Relaxed structures from a DFT study of the Σ73 (981)[-111] symmetric tilt grain boundary in fcc Cu

They can include metastable forms and reference structures, such as a clean host or a free molecule. Learned potentials proposed many of the starting structures, and made any amorphous part.

The cleaved cell (Cu156), relaxed in r2SCAN:
156
Lattice="6.1932 0 0 -2.0644 12.4721 0 0 0 36.4019" pbc="T T F"
Cu 3.145 4.472 6.854
Cu -1.097 7.396 7.095
Cu 3.075 8.853 7.215
Cu 1.023 10.285 7.348
Cu -1.038 11.746 7.485
Cu 5.157 0.727 7.623
Cu 3.093 2.183 7.737
Cu 1.05 3.638 7.875
Cu 5.179 5.104 8.018
Cu 3.07 6.543 8.132
Cu 1.012 7.982 8.262
Cu -1.038 9.458 8.405
Cu 3.089 10.914 8.546
Cu 1.027 12.367 8.679
Cu 1.03 1.343 8.825
Cu 5.171 2.802 8.955
Cu 3.095 4.237 9.199
Cu 1.028 5.699 9.267
Cu -1.029 7.141 9.49
Cu 3.083 8.592 9.634
Cu 1.025 10.051 9.778
Cu -1.037 11.503 9.92
Cu 5.155 0.488 10.059
Cu 3.09 1.923 10.209
Cu 1.014 3.381 10.351
Cu 5.158 4.83 10.509
Cu 3.081 6.285 10.656
Cu 1.022 7.735 10.795
Cu -1.043 9.195 10.944
Cu 3.091 10.65 11.084
Cu 1.027 12.1 11.23
Cu 1.025 1.081 11.374
Cu 5.148 2.533 11.518
Cu 3.083 3.98 11.677
Cu 1.019 5.434 11.82
Cu -1.046 6.887 11.979
Cu 3.085 8.34 12.127
Cu 1.024 9.791 12.27
Cu -1.039 11.247 12.419
Cu 5.153 0.228 12.561
Cu 3.086 1.674 12.716
Cu 1.017 3.128 12.858
Cu 5.148 4.581 13.013
Cu 3.082 6.032 13.163
Cu 1.02 7.484 13.303
Cu -1.043 8.941 13.453
Cu 3.088 10.393 13.595
Cu 1.024 11.843 13.744
Cu 1.021 0.824 13.891
Cu 5.148 2.275 14.038
Cu 3.082 3.726 14.186
Cu 1.018 5.178 14.336
Cu -1.046 6.633 14.487
Cu 3.084 8.086 14.636
Cu 1.021 9.537 14.782
Cu -1.043 10.991 14.932
Cu 3.085 12.442 15.077
Cu 3.084 1.42 15.229
Cu 1.018 2.873 15.374
Cu 5.146 4.325 15.524
Cu 3.082 5.778 15.672
Cu 1.019 7.231 15.816
Cu -1.045 8.684 15.964
Cu 3.084 10.137 16.11
Cu 1.02 11.588 16.258
Cu 1.02 0.568 16.407
Cu 5.147 2.02 16.554
Cu 3.082 3.471 16.701
Cu 1.018 4.924 16.851
Cu -1.046 6.377 17
Cu 3.083 7.829 17.148
Cu 1.018 9.281 17.295
Cu -1.046 10.734 17.444
Cu 3.082 12.186 17.591
Cu 3.082 1.166 17.742
Cu 1.018 2.618 17.888
Cu 5.146 4.07 18.037
Cu 3.082 5.523 18.184
Cu 1.018 6.976 18.33
Cu -1.046 8.428 18.477
Cu 3.082 9.88 18.623
Cu 1.017 11.331 18.772
Cu 1.017 0.312 18.921
Cu 5.146 1.764 19.07
Cu 3.081 3.216 19.217
Cu 1.017 4.669 19.367
Cu 5.147 6.122 19.514
Cu 3.083 7.574 19.663
Cu 1.018 9.026 19.81
Cu -1.048 10.478 19.957
Cu 3.08 11.929 20.105
Cu 3.08 0.909 20.255
Cu 1.016 2.362 20.402
Cu 5.146 3.815 20.55
Cu 3.083 5.267 20.697
Cu 1.019 6.72 20.844
Cu -1.045 8.173 20.991
Cu 3.082 9.624 21.136
Cu 1.016 11.075 21.286
Cu 1.015 0.056 21.433
Cu 5.143 1.507 21.583
Cu 3.08 2.959 21.73
Cu 1.018 4.413 21.88
Cu 5.148 5.866 22.028
Cu 3.085 7.318 22.178
Cu 1.02 8.77 22.326
Cu -1.048 10.221 22.472
Cu 3.078 11.672 22.62
Cu 3.077 0.651 22.769
Cu 1.013 2.104 22.914
Cu 5.144 3.558 23.063
Cu 3.084 5.01 23.209
Cu 1.023 6.465 23.357
Cu -1.04 7.918 23.505
Cu 3.084 9.368 23.65
Cu 1.015 10.817 23.802
Cu -1.052 12.269 23.946
Cu 5.139 1.249 24.093
Cu 3.076 2.701 24.239
Cu 1.016 4.156 24.389
Cu 5.151 5.613 24.537
Cu 3.092 7.065 24.689
Cu 1.025 8.513 24.845
Cu -1.046 9.965 24.988
Cu 3.077 11.415 25.135
Cu 3.074 0.391 25.282
Cu 1.009 1.845 25.425
Cu 5.139 3.299 25.571
Cu 3.081 4.756 25.716
Cu 1.022 6.216 25.864
Cu -1.033 7.673 26.018
Cu 3.085 9.123 26.159
Cu 1.015 10.561 26.307
Cu -1.054 12.012 26.448
Cu 5.138 0.989 26.592
Cu 3.072 2.442 26.734
Cu 1.009 3.896 26.878
Cu 5.145 5.355 27.023
Cu 3.07 6.814 27.174
Cu 1.01 8.252 27.405
Cu -1.052 9.7 27.541
Cu 3.075 11.145 27.688
Cu 3.073 0.131 27.828
Cu 1.006 1.586 27.971
Cu 5.136 3.033 28.109
Cu 3.068 4.481 28.246
Cu 1.01 5.967 28.391
Cu -1.041 7.419 28.524
Cu 3.082 8.85 28.634
Cu 1.014 10.316 28.748
Cu -1.055 11.766 28.885
Cu 5.136 0.743 29.028
Cu 3.069 2.197 29.169
Cu 1.005 3.666 29.307
Cu 5.142 5.103 29.438
Cu 3.111 6.535 29.548

The cleaved cell (Cu156), relaxed in r2SCAN under constraints:
156
Lattice="6.1932 0 0 -2.0644 12.4721 0 0 0 36.4019" pbc="T T F"
Cu 4.991 5.866 6.84
Cu 0.814 4.431 7.097
Cu 2.948 3.042 7.171
Cu 1.065 0.272 7.304
Cu 5.119 1.686 7.256
Cu 3.186 9.812 7.442
Cu 1.114 11.286 7.365
Cu -1.009 8.272 7.536
Cu 0.923 6.764 7.816
Cu 2.901 5.293 8.052
Cu 4.972 3.869 8.333
Cu 0.932 2.442 8.443
Cu 3.081 1.009 8.465
Cu -0.94 10.603 8.509
Cu 3.148 12.056 8.487
Cu 1.125 9.138 8.598
Cu 3.11 7.655 8.718
Cu 5.07 6.198 9.155
Cu 0.862 4.701 9.603
Cu 2.959 3.222 9.683
Cu 1.014 0.372 9.784
Cu 5.074 1.798 9.753
Cu 1.089 11.414 9.821
Cu -0.859 8.539 9.928
Cu 3.228 9.969 9.86
Cu 1.169 7.083 10.236
Cu 3.058 5.525 10.484
Cu 0.927 2.603 11.022
Cu 5.022 4.037 10.954
Cu 3.059 1.153 11.063
Cu -0.925 10.771 11.128
Cu 3.132 12.194 11.101
Cu 1.215 9.356 11.193
Cu 3.317 7.88 11.251
Cu -0.866 6.408 11.514
Cu 0.939 4.834 12.227
Cu 2.986 3.358 12.267
Cu 1.044 0.512 12.384
Cu 5.11 1.939 12.353
Cu 3.265 10.109 12.438
Cu 1.116 11.551 12.413
Cu -0.794 8.685 12.481
Cu 1.303 7.241 12.615
Cu 3.27 5.723 12.772
Cu 0.964 2.716 13.645
Cu 5.036 4.123 13.618
Cu 3.09 1.269 13.67
Cu 1.255 9.456 13.74
Cu -0.897 10.878 13.712
Cu 3.158 12.304 13.696
Cu 3.398 7.994 13.765
Cu -0.692 6.508 13.855
Cu 1.067 0.584 14.992
Cu 5.136 2.001 14.985
Cu 2.998 3.404 14.965
Cu 0.947 4.87 14.965
Cu 1.384 7.286 15.027
Cu -0.754 8.737 15.009
Cu 3.287 10.175 15.002
Cu 1.134 11.621 14.998
Cu 3.426 5.783 15.052
Cu -0.656 6.514 16.221
Cu 3.098 1.291 16.306
Cu 0.973 2.734 16.319
Cu 5.035 4.127 16.33
Cu 3.413 8.009 16.26
Cu 1.263 9.47 16.272
Cu -0.891 10.895 16.285
Cu 3.164 12.324 16.293
Cu 3.348 5.761 17.336
Cu 1.344 7.269 17.445
Cu -0.773 8.716 17.531
Cu 1.055 0.549 17.602
Cu 5.122 1.972 17.628
Cu 3.276 10.144 17.562
Cu 1.125 11.587 17.579
Cu 2.994 3.387 17.7
Cu 0.948 4.858 17.718
Cu -0.794 6.463 18.574
Cu 3.351 7.933 18.766
Cu 1.232 9.403 18.813
Cu 3.071 1.203 18.925
Cu -0.913 10.819 18.864
Cu 3.142 12.243 18.889
Cu 0.941 2.654 18.963
Cu 5.032 4.083 19.02
Cu 3.128 5.607 19.614
Cu 1.22 7.153 19.839
Cu -0.835 8.601 20.074
Cu 3.242 10.027 20.134
Cu 1.025 0.428 20.205
Cu 5.087 1.856 20.237
Cu 1.099 11.47 20.169
Cu 2.961 3.274 20.327
Cu 0.9 4.755 20.391
Cu -0.995 6.278 20.897
Cu 3.258 7.776 21.302
Cu 1.185 9.259 21.37
Cu 3.068 1.075 21.53
Cu -0.945 10.674 21.454
Cu 3.115 12.1 21.485
Cu 0.946 2.518 21.593
Cu 5.042 3.941 21.688
Cu 3.016 5.389 22.017
Cu 1.052 6.888 22.259
Cu -0.926 8.374 22.522
Cu 3.194 9.849 22.655
Cu 1.085 11.304 22.731
Cu 1.038 0.273 22.792
Cu 5.121 1.702 22.86
Cu 3.009 3.118 22.972
Cu 0.916 4.559 23.088
Cu 5.096 6.026 23.359
Cu 3.105 7.501 23.663
Cu 1.095 8.982 23.807
Cu -0.969 10.449 23.941
Cu 3.132 11.907 24.025
Cu 3.089 0.872 24.109
Cu 0.976 2.308 24.201
Cu 5.067 3.738 24.313
Cu 2.997 5.173 24.514
Cu 0.976 6.642 24.723
Cu -1.027 8.119 24.971
Cu 3.134 9.592 25.127
Cu 1.072 11.05 25.24
Cu 1.047 0.029 25.339
Cu 5.138 1.472 25.433
Cu 3.03 2.902 25.546
Cu 0.933 4.344 25.67
Cu 5.068 5.799 25.859
Cu 3.054 7.27 26.098
Cu 1.03 8.74 26.262
Cu -1.009 10.194 26.418
Cu 3.12 11.652 26.532
Cu 3.098 0.623 26.639
Cu 0.995 2.066 26.746
Cu 5.083 3.504 26.86
Cu 2.997 4.944 27.015
Cu 0.926 6.407 27.191
Cu -1.094 7.86 27.494
Cu 3.083 9.324 27.655
Cu 1.047 10.781 27.79
Cu -1.016 12.246 27.899
Cu 5.152 1.221 28.003
Cu 3.048 2.652 28.111
Cu 0.939 4.089 28.231
Cu 5.053 5.556 28.391
Cu 3.016 7.001 28.563
Cu 0.991 8.454 28.7
Cu -1.03 9.953 28.834
Cu 3.115 11.423 28.966
Cu 3.106 0.4 29.091
Cu 1.006 1.842 29.209
Cu 5.092 3.282 29.321
Cu 3 4.691 29.449
Cu 0.957 6.123 29.562

The cleaved cell (Cu156), relaxed in r2SCAN under constraints:
156
Lattice="6.1932 0 0 -2.0644 12.4721 0 0 0 36.4019" pbc="T T F"
Cu 5.008 5.654 6.858
Cu 0.866 4.231 7.011
Cu 2.996 2.845 7.106
Cu 5.144 1.443 7.206
Cu 1.07 0.013 7.295
Cu 1.083 11.022 7.392
Cu 3.116 9.536 7.507
Cu -1.085 8.011 7.639
Cu 0.894 6.532 7.863
Cu 2.92 5.088 8.058
Cu 5.018 3.649 8.244
Cu 3.105 0.798 8.412
Cu 0.971 2.225 8.351
Cu -0.988 10.36 8.539
Cu 3.143 11.828 8.472
Cu 1.034 8.889 8.671
Cu 3.021 7.415 8.838
Cu 5.012 5.955 9.22
Cu 0.877 4.486 9.489
Cu 2.987 3.043 9.6
Cu 5.117 1.624 9.699
Cu 1.044 0.188 9.758
Cu 1.085 11.211 9.822
Cu 3.162 9.755 9.906
Cu -0.995 8.305 10.041
Cu 1.001 6.822 10.314
Cu 2.973 5.32 10.569
Cu 5.028 3.872 10.834
Cu 0.939 2.443 10.939
Cu 3.063 1.001 10.992
Cu 3.124 12.039 11.044
Cu -0.953 10.605 11.096
Cu 1.144 9.147 11.203
Cu 3.164 7.66 11.34
Cu 5.139 6.189 11.642
Cu 0.896 4.701 12.068
Cu 2.976 3.23 12.164
Cu 1.014 0.372 12.303
Cu 5.074 1.798 12.272
Cu 1.089 11.414 12.34
Cu -0.859 8.539 12.447
Cu 3.228 9.969 12.379
Cu 1.169 7.083 12.755
Cu 3.058 5.525 13.003
Cu 0.927 2.603 13.541
Cu 5.022 4.037 13.473
Cu 3.059 1.153 13.582
Cu -0.925 10.771 13.647
Cu 3.132 12.194 13.62
Cu 1.215 9.356 13.712
Cu 3.317 7.88 13.77
Cu -0.866 6.408 14.033
Cu 0.939 4.834 14.746
Cu 2.986 3.358 14.786
Cu 1.044 0.512 14.903
Cu 5.11 1.939 14.872
Cu 1.116 11.551 14.932
Cu -0.794 8.685 15
Cu 3.265 10.109 14.957
Cu 1.303 7.241 15.134
Cu 3.27 5.723 15.291
Cu 5.036 4.123 16.137
Cu 3.09 1.269 16.189
Cu 0.964 2.716 16.164
Cu -0.897 10.878 16.231
Cu 3.158 12.304 16.215
Cu 3.398 7.994 16.284
Cu 1.255 9.456 16.259
Cu -0.692 6.508 16.374
Cu 1.067 0.584 17.511
Cu 5.136 2.001 17.504
Cu 2.998 3.404 17.484
Cu 0.947 4.87 17.484
Cu 1.384 7.286 17.546
Cu -0.754 8.737 17.528
Cu 3.287 10.175 17.521
Cu 1.134 11.621 17.517
Cu 3.426 5.783 17.571
Cu -0.656 6.514 18.74
Cu 3.098 1.291 18.825
Cu 0.973 2.734 18.838
Cu 5.035 4.127 18.849
Cu 3.413 8.009 18.779
Cu 1.263 9.47 18.791
Cu -0.891 10.895 18.804
Cu 3.164 12.324 18.812
Cu 3.348 5.761 19.855
Cu 1.344 7.269 19.964
Cu 1.055 0.549 20.121
Cu 5.122 1.972 20.147
Cu -0.773 8.716 20.05
Cu 3.276 10.144 20.081
Cu 1.125 11.587 20.098
Cu 2.994 3.387 20.218
Cu 0.948 4.858 20.237
Cu -0.794 6.463 21.093
Cu 3.351 7.933 21.285
Cu 1.232 9.403 21.332
Cu 3.071 1.203 21.444
Cu -0.913 10.819 21.383
Cu 3.142 12.243 21.408
Cu 0.941 2.654 21.482
Cu 5.032 4.083 21.539
Cu 3.128 5.607 22.133
Cu 1.22 7.153 22.358
Cu -0.835 8.601 22.593
Cu 1.025 0.428 22.724
Cu 3.242 10.027 22.653
Cu 1.099 11.47 22.688
Cu 5.087 1.856 22.756
Cu 2.961 3.274 22.846
Cu 0.9 4.755 22.91
Cu -0.995 6.278 23.416
Cu 3.258 7.776 23.821
Cu 1.185 9.259 23.889
Cu 3.063 1.069 24.04
Cu -0.945 10.674 23.973
Cu 3.115 12.1 24.004
Cu 0.936 2.518 24.097
Cu 5.028 3.945 24.187
Cu 3.002 5.401 24.52
Cu 1.05 6.911 24.775
Cu -0.929 8.388 25.071
Cu 3.194 9.855 25.189
Cu 1.034 0.274 25.303
Cu 1.085 11.307 25.255
Cu 5.111 1.703 25.354
Cu 2.988 3.123 25.453
Cu 0.888 4.579 25.567
Cu 5.064 6.049 25.858
Cu 3.098 7.54 26.196
Cu 1.092 9.023 26.338
Cu -0.969 10.467 26.47
Cu 3.133 11.918 26.536
Cu 3.088 0.883 26.6
Cu 0.961 2.324 26.672
Cu 5.032 3.746 26.769
Cu 2.942 5.183 26.976
Cu 0.906 6.671 27.196
Cu -1.076 8.133 27.593
Cu 3.122 9.606 27.735
Cu 1.084 11.069 27.825
Cu 1.066 0.063 27.883
Cu 5.141 1.497 27.944
Cu 3.004 2.913 28.034
Cu 0.868 4.348 28.155
Cu 4.986 5.792 28.358
Cu 2.986 7.249 28.615
Cu 1.011 8.737 28.758
Cu -0.99 10.267 28.885
Cu 3.148 11.741 28.984
Cu 3.115 0.706 29.077
Cu 0.98 2.129 29.166
Cu 5.032 3.532 29.264
Cu 2.918 4.919 29.411
Cu 0.88 6.371 29.544
